Relaxed structures from a DFT study of these cases:
- bulk polar (Pca21) Hf0.5Zr0.5O2; ordered alloy, stress-free
- bulk fcc Au; stress-free
- a shorted capacitor of polar (Pca21) Hf0.5Zr0.5O2 (111) between Au(111) electrodes; 6 cation planes thick, ordered alloy, fcc Au strained to fit the film, abrupt single-domain model

They can include metastable forms, forms that only their symmetry keeps from distorting, and reference structures, such as a clean host or a free molecule. Many lattices were held, and may come from another functional. Learned potentials proposed many of the starting structures, and made any amorphous part.

A periodic stack of film and electrode (35 Au, 12 Hf, 48 O and 12 Zr atoms), relaxed in r2SCAN+rVV10 with its third lattice vector free:
107
Lattice="-3.4862 6.227 0 -7.2698 0 0 -3.4008 -1.7093 32.2131" pbc="T T T"
Hf -2.544 3.454 0.015
O -4.325 2.18 0.48
O -7.876 3.118 0.897
O -9.878 5.527 0.88
O -1.448 0.519 1.696
O -5.522 3.847 1.977
O -4.221 0.177 2.086
O -2.748 3.384 2.202
Hf -4.396 2.195 2.715
O -6.353 1.33 2.76
Zr -8.152 2.278 2.814
Zr -9.563 5.435 2.947
Hf -6.047 5.517 3.034
O -7.83 4.282 3.474
O -2.603 1.382 3.765
O -4.108 5.238 3.855
O -4.949 2.665 4.626
O -5.492 -0.239 4.945
O -7.703 2.289 5.042
O -6.236 5.496 5.163
O -9.839 3.452 5.676
Hf -7.894 4.306 5.684
Zr -4.378 4.375 5.784
Zr -2.282 1.332 5.872
Hf -6.036 1.413 5.972
O -7.836 0.165 6.419
O -6.098 3.507 6.724
O -4.089 1.157 6.806
O -8.447 4.789 7.586
O -8.963 1.894 7.879
O -3.917 4.401 7.983
O -6.231 1.384 8.11
Hf -7.894 0.198 8.623
O -6.054 5.576 8.614
Zr -4.38 0.268 8.734
Zr -5.768 3.45 8.818
Hf -9.52 3.532 8.93
O -4.046 2.284 9.364
O -9.594 5.625 9.684
O -7.572 3.284 9.763
O -8.459 0.689 10.533
O -5.179 4.022 10.801
O -3.912 0.28 10.935
O -9.703 3.502 11.069
O -6.054 1.454 11.549
Hf -4.11 2.322 11.559
Zr -7.863 2.375 11.678
Zr -9.25 5.576 11.792
Hf -2.239 -0.583 11.873
O -7.511 4.396 12.351
O -9.604 1.531 12.649
O -11.06 5.375 12.702
O -4.702 2.869 13.4
O -5.151 -0.085 13.776
O -7.434 2.398 13.846
O -2.452 -0.573 14.008
Hf -7.548 4.394 14.477
Zr -11.41 4.514 14.648
Zr -9.28 1.461 14.715
O -9.495 3.671 14.687
Hf -5.705 1.558 14.838
O -7.526 0.299 15.22
O -3.811 1.533 15.536
O -5.861 3.608 15.493
Au -8.968 -0.057 17.494
Au -7.713 5.238 17.479
Au -8.277 2.567 17.619
Au -10.356 4.324 17.617
Au -6.155 0.849 17.901
Au -5.636 3.532 18.446
Au -3.504 1.61 18.798
Au -7.93 -0.662 19.949
Au -9.261 3.694 20.154
Au -7.151 1.976 20.366
Au -5.096 0.138 20.629
Au -6.537 4.603 20.998
Au -11.67 2.783 21.263
Au -9.48 0.956 21.657
Au -7.06 -1.086 22.473
Au -8.362 3.317 22.759
Au -6.267 1.514 23.025
Au -4.157 -0.256 23.352
Au -5.568 4.139 23.694
Au -10.688 2.377 23.947
Au -8.528 0.498 24.393
Au -9.617 4.783 25.08
Au -7.49 2.92 25.405
Au -5.341 1.174 25.678
Au -3.299 -0.678 26.024
Au -11.926 3.81 26.348
Au -9.83 2.026 26.589
Au -7.569 0.144 26.986
Au -8.619 4.303 27.891
Au -6.454 2.537 28.134
Au -4.365 0.704 28.36
Au -9.569 -1.041 28.732
Au -11.014 3.32 29.036
Au -8.863 1.623 29.152
Au -6.787 -0.206 29.529
O -12.13 2.995 31.003
O -5.437 0.014 31.247
O -7.637 2.711 31.435
O -9.88 -0.373 31.495
Hf -4.335 -1.539 32.021
O -9.792 3.757 32.026
Zr -8.161 -1.569 32.149
Zr -9.427 1.671 32.201
